Relaxed structures from a DFT study of one Zn atom on free-standing pristine monolayer 1H-TaS2

They can include metastable forms and reference structures, such as a clean host or a free molecule. Learned potentials proposed many of the starting structures, and made any amorphous part.

A slab (S32Ta16Zn), relaxed in rev-vdW-DF2:
49
Lattice="13.3021 0 0 -6.6511 11.52 0 0 0 17" pbc="T T F"
S 1.67 0.969 6.326
S 8.304 0.965 6.322
S -1.663 6.719 6.334
S 4.984 6.709 6.326
S 4.983 0.975 6.377
S 11.633 1.006 6.393
S -0.011 3.85 6.364
S 3.329 3.839 6.365
S 6.635 3.838 6.375
S 9.984 3.846 6.356
S 1.649 6.726 6.366
S 8.317 6.722 6.372
S -3.326 9.596 6.371
S 0 9.592 6.356
S 3.284 9.584 6.391
S 6.683 9.582 6.384
Ta 4.991 10.558 7.809
Ta 0.07 1.929 7.914
Ta 3.296 1.917 7.929
Ta 6.69 1.9 7.93
Ta 9.899 1.935 7.917
Ta -1.67 4.829 7.926
Ta 1.672 4.793 7.923
Ta 4.977 4.827 7.929
Ta 8.319 4.775 7.922
Ta 3.354 7.617 7.914
Ta 6.622 7.622 7.914
Ta -3.289 7.661 7.925
Ta -0.03 7.672 7.925
Ta -4.953 10.614 7.915
Ta -1.641 10.566 7.923
Ta 1.614 10.619 7.917
S 1.668 0.967 9.52
S 4.982 0.974 9.478
S 8.306 0.964 9.528
S 11.635 1.015 9.463
S -0.003 3.844 9.481
S 3.328 3.84 9.49
S 6.636 3.839 9.48
S 9.976 3.84 9.491
S -1.663 6.719 9.52
S 1.658 6.722 9.479
S 4.985 6.712 9.52
S 8.31 6.717 9.473
S -3.325 9.605 9.475
S 0 9.601 9.491
S 3.275 9.575 9.464
S 6.696 9.574 9.467
Zn 4.981 10.564 10.678

A slab (S32Ta16Zn), relaxed in rev-vdW-DF2:
49
Lattice="13.3021 0 0 -6.6511 11.52 0 0 0 17" pbc="T T F"
S 1.675 0.959 6.309
S 4.987 0.963 6.307
S 8.31 0.954 6.268
S 11.618 0.973 6.343
S 3.325 3.846 6.282
S 6.64 3.846 6.287
S 9.98 3.846 6.269
S -0.014 3.861 6.275
S -1.658 6.716 6.269
S 1.655 6.725 6.302
S 4.982 6.717 6.28
S 8.31 6.72 6.307
S -3.319 9.595 6.286
S 0.006 9.597 6.271
S 3.3 9.601 6.274
S 6.658 9.589 6.311
Ta 0.029 1.968 7.816
Ta -1.683 4.814 7.849
Ta 1.668 4.781 7.849
Ta 3.345 7.684 7.849
Ta -4.951 10.54 7.827
Ta 4.96 10.512 7.815
Ta 1.642 10.572 7.849
Ta 3.344 1.948 7.861
Ta 6.691 1.931 7.852
Ta 9.895 1.966 7.854
Ta 4.993 4.799 7.853
Ta 8.323 4.761 7.852
Ta 6.635 7.647 7.861
Ta -3.294 7.666 7.852
Ta -0.03 7.695 7.852
Ta -1.637 10.539 7.851
S 1.678 0.965 9.435
S 4.999 0.963 9.402
S 8.303 0.953 9.436
S 11.62 0.971 9.392
S -0.011 3.842 9.412
S 6.641 3.845 9.419
S 3.33 3.859 9.426
S 9.977 3.852 9.435
S -1.66 6.712 9.434
S 1.657 6.724 9.399
S 4.974 6.706 9.427
S 8.317 6.71 9.402
S -3.328 9.601 9.412
S 0.008 9.601 9.433
S 3.318 9.608 9.412
S 6.654 9.584 9.433
Zn 13.268 0.018 10.732

A slab (S32Ta16Zn), relaxed in rev-vdW-DF2:
49
Lattice="13.3021 0 0 -6.6511 11.52 0 0 0 17" pbc="T T F"
S 1.606 0.992 6.345
S 4.967 0.979 6.313
S 8.279 0.982 6.308
S 11.601 0.973 6.27
S -0.031 3.866 6.268
S 3.278 3.88 6.274
S 6.615 3.866 6.281
S 9.932 3.866 6.287
S -1.7 6.739 6.308
S 1.635 6.735 6.271
S 4.947 6.743 6.303
S 8.273 6.738 6.284
S -3.353 9.61 6.311
S -0.027 9.616 6.286
S 3.298 9.617 6.269
S 6.592 9.622 6.275
Ta 3.317 1.988 7.817
Ta 1.609 4.831 7.849
Ta 4.957 4.8 7.85
Ta -5.051 10.531 7.817
Ta -1.66 10.556 7.828
Ta 4.932 10.588 7.85
Ta -0.115 1.987 7.854
Ta 6.639 1.969 7.861
Ta 9.982 1.95 7.853
Ta -1.686 4.779 7.853
Ta 8.285 4.814 7.853
Ta -3.374 7.669 7.862
Ta -0.001 7.689 7.852
Ta 3.263 7.718 7.853
Ta 6.633 7.708 7.85
Ta 1.657 10.556 7.852
S 1.609 0.991 9.395
S 4.969 0.986 9.433
S 8.291 0.981 9.402
S 11.595 0.972 9.436
S -0.033 3.872 9.437
S 3.28 3.862 9.414
S 6.621 3.88 9.426
S 9.933 3.865 9.42
S -1.693 6.728 9.402
S 1.632 6.731 9.433
S 4.948 6.742 9.399
S 8.264 6.726 9.425
S -3.357 9.604 9.436
S -0.036 9.621 9.414
S 3.3 9.621 9.436
S 6.609 9.628 9.414
Zn 3.261 0.039 10.732
